Relaxed crystal structures

CdI2 (P-3m1), relaxed in r2SCAN+D4:
{"group": "P-3m1", "cell": {"a": 4.265, "c": 27.913}, "sites": [["Cd", "1a", 0, 0, 0], ["Cd", "1b", 0, 0, 0.5], ["Cd", "2d", "1/3", "2/3", 0.75], ["I", "2c", 0, 0, 0.1885], ["I", "2d", "1/3", "2/3", 0.0615], ["I", "2d", "1/3", "2/3", 0.3115], ["I", "2d", "1/3", "2/3", 0.5615]]}

LiSbSe2 (P-3m1), relaxed in r2SCAN+D4:
{"group": "P-3m1", "cell": {"a": 4.015, "c": 19.628}, "sites": [["Li", "1a", 0, 0, 0], ["Sb", "1b", 0, 0, 0.5], ["Sb", "2d", "1/3", "2/3", 0.8341], ["Li", "2d", "1/3", "2/3", 0.6645], ["Se", "2c", 0, 0, 0.2536], ["Se", "2d", "1/3", "2/3", 0.0793], ["Se", "2d", "1/3", "2/3", 0.4134]]}

LiBiS2 (P-3m1), relaxed in r2SCAN+D4:
{"group": "P-3m1", "cell": {"a": 3.931, "c": 19.068}, "sites": [["Li", "1a", 0, 0, 0], ["Bi", "1b", 0, 0, 0.5], ["Bi", "2d", "1/3", "2/3", 0.8349], ["Li", "2d", "1/3", "2/3", 0.6635], ["S", "2c", 0, 0, 0.2541], ["S", "2d", "1/3", "2/3", 0.0777], ["S", "2d", "1/3", "2/3", 0.4125]]}

Li3YBi2S6 (P-3m1), relaxed in r2SCAN+D4:
{"group": "P-3m1", "cell": {"a": 3.928, "c": 18.706}, "sites": [["Y", "1a", 0, 0, 0], ["Li", "1b", 0, 0, 0.5], ["Li", "2d", "1/3", "2/3", 0.8375], ["Bi", "2d", "1/3", "2/3", 0.3315], ["S", "2c", 0, 0, 0.2426], ["S", "2d", "1/3", "2/3", 0.0818], ["S", "2d", "1/3", "2/3", 0.5794]]}

Li3Bi2ScS6 (P-3m1), relaxed in r2SCAN:
{"group": "P-3m1", "cell": {"a": 3.866, "c": 18.793}, "sites": [["Sc", "1a", 0, 0, 0], ["Li", "1b", 0, 0, 0.5], ["Li", "2d", "1/3", "2/3", 0.8426], ["Bi", "2d", "1/3", "2/3", 0.3288], ["S", "2c", 0, 0, 0.2384], ["S", "2d", "1/3", "2/3", 0.0742], ["S", "2d", "1/3", "2/3", 0.5807]]}

Li3LuBi2S6 (P-3m1), relaxed in r2SCAN+D4:
{"group": "P-3m1", "cell": {"a": 3.895, "c": 18.713}, "sites": [["Lu", "1a", 0, 0, 0], ["Li", "1b", 0, 0, 0.5], ["Li", "2d", "1/3", "2/3", 0.8393], ["Bi", "2d", "1/3", "2/3", 0.3306], ["S", "2c", 0, 0, 0.2408], ["S", "2d", "1/3", "2/3", 0.079], ["S", "2d", "1/3", "2/3", 0.5796]]}

Li3YBi2Se2S4 (P-3m1), relaxed in r2SCAN:
{"group": "P-3m1", "cell": {"a": 3.992, "c": 19.16}, "sites": [["Y", "1a", 0, 0, 0], ["Li", "1b", 0, 0, 0.5], ["Li", "2d", "1/3", "2/3", 0.8412], ["Bi", "2d", "1/3", "2/3", 0.3359], ["Se", "2c", 0, 0, 0.2423], ["S", "2d", "1/3", "2/3", 0.0787], ["S", "2d", "1/3", "2/3", 0.5784]]}

Li3YBi2Se2S4 (P-3m1), relaxed in r2SCAN+D4:
{"group": "P-3m1", "cell": {"a": 3.977, "c": 19.023}, "sites": [["Y", "1a", 0, 0, 0], ["Li", "1b", 0, 0, 0.5], ["Li", "2d", "1/3", "2/3", 0.8412], ["Bi", "2d", "1/3", "2/3", 0.336], ["Se", "2c", 0, 0, 0.2418], ["S", "2d", "1/3", "2/3", 0.0793], ["S", "2d", "1/3", "2/3", 0.5777]]}

Li3YBi2Se2S4 (C2/m), relaxed in r2SCAN+D4:
{"group": "C2/m", "cell": {"a": 20.889, "b": 3.962, "c": 6.733, "beta": 110.34}, "sites": [["Y", "2a", 0, 0, 0], ["Bi", "4i", 0.3329, 0, -0.0033], ["Li", "2d", 0, 0.5, 0.5], ["Li", "4i", 0.855, 0, 0.5072], ["S", "4i", 0.9214, 0, 0.2528], ["Se", "4i", 0.2557, 0, 0.2771], ["S", "4i", 0.579, 0, 0.2504]]}

Li3YBi2Se2S4 (C2/m), relaxed in r2SCAN+D4:
{"group": "C2/m", "cell": {"a": 20.867, "b": 3.969, "c": 7.829, "beta": 125.95}, "sites": [["Y", "2a", 0, 0, 0], ["Bi", "4i", 0.6633, 0, -0.0062], ["Li", "2c", 0, 0, 0.5], ["Li", "4i", 0.679, 0, 0.4947], ["S", "4i", 0.1638, 0, 0.2565], ["Se", "4i", 0.8405, 0, 0.2791], ["S", "4i", 0.4985, 0, 0.2414]]}
